Relaxed surfaces of Sc2HfN3 (P-3m1)

Miller indices refer to the conventional cell with roughly a = 3.2 Å, c = 7.8 Å. A slab's termination, or an adsorbate's site, needn't be the most stable one. Unless it was free, the lattice is the bulk crystal's, which may come from another functional.

A (0001) slab (4 Hf, 12 N and 8 Sc atoms), relaxed in r2SCAN+rVV10 with the first 10 atoms held:
24
Lattice="3.1784 0 0 0 5.5051 0 0 0 30.583" pbc="T T F"
Hf 0 0 12.665
Hf 1.589 2.753 12.665
N 1.589 0.918 13.935
N 0 3.67 13.935
Sc 0 1.835 15.292
Sc 1.589 4.588 15.292
N 0 0 16.56
N 1.589 2.753 16.56
Sc 1.589 0.918 17.829
Sc 0 3.67 17.829
Sc 1.589 4.422 7.715
N 0 5.354 8.694
N 1.589 2.877 8.94
Sc 1.589 1.004 9.879
Sc 0 3.649 10.092
N 0 1.818 11.37
N 1.589 4.611 11.446
N 0 1.81 19.164
N 1.589 4.601 19.197
Hf 1.589 2.787 20.385
Hf 0 5.485 20.573
N 0 3.587 21.596
N 1.589 1.036 21.763
Sc 0 2.012 22.861

A (10-11) slab (10 Hf, 30 N and 20 Sc atoms), relaxed in r2SCAN+rVV10 with the first 22 atoms held:
60
Lattice="6.3567 0 0 1.5892 8.2634 0 0 0 27.9768" pbc="T T F"
Hf 3.178 5.513 11.836
Hf 6.357 5.513 11.836
N 1.589 4.01 12.278
N 4.768 4.01 12.278
Sc 3.178 2.425 12.691
Sc 6.357 2.425 12.691
N 1.589 0.923 13.133
N 4.768 0.923 13.133
Sc 1.589 7.684 13.576
Sc 4.768 7.684 13.576
N 3.178 6.099 13.989
N 6.357 6.099 13.989
Hf 1.589 4.596 14.431
Hf 4.768 4.596 14.431
N 3.178 3.093 14.873
N 6.357 3.093 14.873
Sc 1.589 1.508 15.286
Sc 4.768 1.508 15.286
N 3.178 0.006 15.729
N 6.357 0.006 15.729
Sc 3.178 6.767 16.171
Sc 6.357 6.767 16.171
Sc 6.359 3.941 7.59
N 1.459 2.636 8.048
N 4.896 2.638 8.05
Sc 3.187 1.382 8.377
Sc 6.351 1.175 8.495
N 3.182 7.891 8.822
N 6.345 7.938 8.871
Hf 1.607 6.483 9.28
Hf 4.758 6.535 9.259
N 6.358 4.902 9.598
N 3.175 5.037 9.74
Sc 1.603 3.37 10.068
Sc 4.751 3.384 10.065
N 3.174 1.859 10.497
N 6.362 1.824 10.569
Sc 1.595 0.37 11.005
Sc 4.762 0.361 11.005
N 1.578 7.012 11.348
N 4.778 7.021 11.343
N 1.597 5.204 16.609
N 4.759 5.202 16.617
Hf 3.186 3.706 16.984
Hf 6.348 3.691 16.982
N 1.585 2.202 17.474
N 4.771 2.157 17.534
Sc 3.216 0.536 17.914
Sc 6.324 0.549 17.909
N 6.358 7.272 18.267
N 3.175 7.389 18.505
Sc 1.553 5.834 18.707
Sc 4.795 5.783 18.736
N 3.214 4.241 19.15
N 6.331 4.272 19.162
Hf 1.592 2.85 19.465
Hf 4.762 2.664 19.568
N 3.069 1.401 20.002
N 6.469 1.403 20.006
Sc 1.586 0.07 20.428

A (10-14) slab (7 Hf, 21 N and 14 Sc atoms), relaxed in r2SCAN+rVV10:
42
Lattice="3.1784 0 0 0 13.4882 0 0 0 25.5537" pbc="T T F"
Sc 1.589 0.929 7.603
N 1.589 7.738 7.685
N 0 2.26 8.037
Hf 0 8.972 8.073
Sc 1.589 3.736 8.626
N 1.589 10.5 8.603
N 0 5.204 9.135
Sc 0 11.92 9.061
Hf 1.589 6.701 9.434
N 1.589 0.035 9.52
N 0 8.226 10.073
Sc 0 1.48 10.151
N 1.589 3.032 10.672
Sc 1.589 9.768 10.71
Hf 0 4.513 11.238
N 0 11.252 11.177
N 1.589 5.991 11.681
Sc 1.589 12.734 11.669
Sc 0 7.498 12.245
N 0 0.76 12.251
Hf 1.589 2.254 12.777
N 1.589 8.998 12.777
N 0 3.747 13.303
Sc 0 10.498 13.309
Sc 1.589 5.262 13.885
N 1.589 12.005 13.872
Hf 0 13.483 14.316
N 0 6.744 14.377
Sc 1.589 8.229 14.844
N 1.589 1.476 14.882
Sc 0 3.028 15.402
N 0 9.77 15.48
N 1.589 4.472 16.033
Hf 1.589 11.295 16.119
N 0 12.792 16.418
Sc 0 6.076 16.492
Sc 1.589 0.772 16.928
N 1.589 7.496 16.951
N 0 2.248 17.517
Hf 0 9.024 17.481
N 1.589 10.258 17.869
Sc 1.589 3.579 17.951

A (10-11) slab (10 Hf, 30 N and 20 Sc atoms), relaxed in r2SCAN+rVV10:
60
Lattice="6.3567 0 0 1.5892 8.2634 0 0 0 27.9768" pbc="T T F"
Hf 1.594 7.901 7.548
N 3.035 6.642 8.018
N 6.498 6.646 8.022
Sc 4.778 5.219 8.409
Sc 1.584 5.071 8.507
N 3.196 3.666 8.856
N 6.328 3.701 8.869
Sc 1.622 2.186 9.282
Sc 4.743 2.23 9.258
N 6.358 0.543 9.457
N 3.176 0.627 9.749
Hf 3.224 7.378 10.067
Hf 6.304 7.393 10.06
N 4.763 5.855 10.496
N 1.594 5.83 10.562
Sc 3.188 4.27 10.992
Sc 6.348 4.256 10.991
N 1.581 2.74 11.375
N 4.776 2.747 11.376
Sc 6.355 1.241 11.843
Sc 3.18 1.263 11.862
N 3.169 7.936 12.238
N 6.365 7.937 12.241
Hf 1.586 6.434 12.685
Hf 4.771 6.437 12.693
N 3.176 4.925 13.138
N 6.359 4.926 13.128
Sc 1.586 3.348 13.559
Sc 4.771 3.345 13.56
N 3.179 1.842 13.996
N 6.357 1.837 13.981
Sc 1.592 0.331 14.418
Sc 4.764 0.334 14.417
N 1.592 7.017 14.838
N 4.766 7.017 14.849
Hf 3.182 5.508 15.291
Hf 6.353 5.505 15.284
N 1.599 4.007 15.738
N 4.76 4.006 15.736
Sc 3.18 2.438 16.134
Sc 6.355 2.416 16.115
N 1.598 0.939 16.602
N 4.759 0.932 16.6
Sc 1.58 7.673 16.984
Sc 4.776 7.686 16.986
N 3.174 6.113 17.414
N 6.361 6.087 17.481
Hf 4.82 4.55 17.917
Hf 1.543 4.564 17.91
N 6.359 3.052 18.228
N 3.177 3.136 18.519
Sc 4.792 1.449 18.719
Sc 1.556 1.493 18.694
N 6.339 0.013 19.121
N 4.796 8.242 19.108
Sc 3.184 6.872 19.47
Sc 6.347 6.723 19.568
N 1.732 5.3 19.959
N 4.626 5.297 19.955
Hf 3.174 4.042 20.429
